Relaxed structures: Sb(0001) on WC-ended W2C(110) (ζ-Fe2N structure)

The metal film is strained to fit the substrate, and the learned potential PET-MAD placed it. DFT then relaxed the substrate's upper half and the film's two nearest planes, with the rest of the film rigid.

The substrate's slab alone (36 C and 72 W atoms), relaxed in r2SCAN+rVV10:
108
Lattice="-7.6788 0 0 0 -15.5855 0 0 0 32.9909" pbc="T T F"
C -6.541 -14.371 5.5
C -2.702 -14.203 5.501
C -6.541 -9.176 5.5
C -2.702 -9.008 5.501
C -6.541 -3.981 5.5
C -2.702 -3.813 5.501
W -0.802 -15.007 5.801
W -4.642 -13.567 5.8
W -0.802 -9.812 5.801
W -4.642 -8.372 5.8
W -0.802 -4.616 5.801
W -4.642 -3.177 5.8
C -4.028 -11.696 6.342
C -0.188 -11.684 6.342
C -4.028 -6.501 6.342
C -0.188 -6.489 6.342
C -4.028 -1.305 6.342
C -0.188 -1.293 6.342
W -2.106 -12.524 6.637
W -5.946 -10.856 6.638
W -2.106 -7.329 6.637
W -5.946 -5.66 6.638
W -2.106 -2.133 6.637
W -5.946 -0.465 6.638
W -3.293 -15.217 7.41
W -7.132 -13.357 7.411
W -3.293 -10.022 7.41
W -7.132 -8.162 7.411
W -3.293 -4.827 7.41
W -7.132 -2.967 7.411
W -4.407 -12.568 8.35
W -0.568 -10.811 8.35
W -4.407 -7.373 8.35
W -0.568 -5.615 8.35
W -4.407 -2.178 8.35
W -0.568 -0.42 8.35
W -5.637 -15.181 9.237
W -1.797 -13.393 9.237
W -5.637 -9.985 9.237
W -1.797 -8.198 9.237
W -5.637 -4.79 9.237
W -1.797 -3.003 9.237
C -7.544 -14.261 9.292
C -3.704 -14.313 9.292
C -7.544 -9.065 9.292
C -3.704 -9.118 9.292
C -7.544 -3.87 9.292
C -3.704 -3.923 9.292
W -6.804 -12.566 10.249
C -4.875 -11.689 10.202
C -1.036 -11.689 10.202
W -2.965 -10.812 10.249
W -6.804 -7.371 10.249
C -4.875 -6.494 10.202
C -1.036 -6.494 10.202
W -2.965 -5.617 10.249
W -6.804 -2.176 10.249
C -4.875 -1.299 10.202
C -1.036 -1.299 10.202
W -2.965 -0.421 10.249
W -0.285 -15.178 11.167
W -4.124 -13.396 11.167
W -0.285 -9.983 11.167
W -4.124 -8.2 11.167
W -0.285 -4.788 11.167
W -4.124 -3.005 11.167
W -1.593 -12.557 12.064
W -5.432 -10.822 12.065
W -1.593 -7.362 12.064
W -5.432 -5.626 12.065
W -1.593 -2.167 12.064
W -5.432 -0.431 12.065
W -2.724 -15.263 13.007
C -4.648 -14.273 12.963
C -0.808 -14.3 12.963
W -6.564 -13.311 13.006
W -2.724 -10.068 13.007
C -4.648 -9.078 12.963
C -0.808 -9.105 12.963
W -6.564 -8.115 13.006
W -2.724 -4.873 13.007
C -4.648 -3.883 12.963
C -0.808 -3.91 12.963
W -6.564 -2.92 13.006
W -3.817 -12.563 13.974
W -7.656 -10.816 13.975
W -3.817 -7.368 13.974
W -7.656 -5.62 13.975
W -3.817 -2.172 13.974
W -7.656 -0.425 13.975
W -5.24 -15.113 14.722
W -1.401 -13.46 14.721
W -5.24 -9.918 14.722
W -1.401 -8.265 14.721
W -5.24 -4.722 14.722
W -1.401 -3.07 14.721
W -6.259 -12.518 15.49
W -2.422 -10.862 15.49
W -6.259 -7.322 15.49
W -2.422 -5.667 15.49
W -6.259 -2.127 15.49
W -2.422 -0.471 15.49
C -0.637 -11.85 15.749
C -0.637 -6.655 15.749
C -0.637 -1.46 15.749
C -4.476 -11.528 15.75
C -4.476 -6.333 15.75
C -4.476 -1.138 15.75

The strained film alone (48 Sb atoms), relaxed in r2SCAN+rVV10:
48
Lattice="-7.6788 0 0 0 -15.5855 0 0 0 32.9909" pbc="T T F"
Sb -5.771 -13.947 17.477
Sb -1.932 -11.999 17.477
Sb -5.771 -10.05 17.477
Sb -1.932 -8.102 17.477
Sb -5.771 -6.154 17.477
Sb -1.932 -4.206 17.477
Sb -5.771 -2.258 17.477
Sb -1.932 -0.31 17.477
Sb -3.282 -13.947 19.047
Sb -7.121 -11.999 19.047
Sb -3.282 -10.051 19.047
Sb -7.121 -8.102 19.047
Sb -3.282 -6.154 19.047
Sb -7.121 -4.206 19.047
Sb -3.282 -2.258 19.047
Sb -7.121 -0.31 19.047
Sb -1.052 -13.946 21.566
Sb -4.891 -11.998 21.566
Sb -1.052 -10.049 21.566
Sb -4.891 -8.101 21.566
Sb -1.052 -6.153 21.566
Sb -4.891 -4.205 21.566
Sb -1.052 -2.257 21.566
Sb -4.891 -0.308 21.566
Sb -6.171 -13.946 23.077
Sb -2.332 -11.998 23.077
Sb -6.171 -10.049 23.077
Sb -2.332 -8.101 23.077
Sb -6.171 -6.153 23.077
Sb -2.332 -4.205 23.077
Sb -6.171 -2.257 23.077
Sb -2.332 -0.308 23.077
Sb -3.611 -13.946 25.348
Sb -7.451 -11.998 25.348
Sb -3.611 -10.049 25.348
Sb -7.451 -8.101 25.348
Sb -3.611 -6.153 25.348
Sb -7.451 -4.205 25.348
Sb -3.611 -2.257 25.348
Sb -7.451 -0.308 25.348
Sb -1.052 -13.946 26.858
Sb -4.891 -11.998 26.858
Sb -1.052 -10.049 26.858
Sb -4.891 -8.101 26.858
Sb -1.052 -6.153 26.858
Sb -4.891 -4.205 26.858
Sb -1.052 -2.257 26.858
Sb -4.891 -0.308 26.858
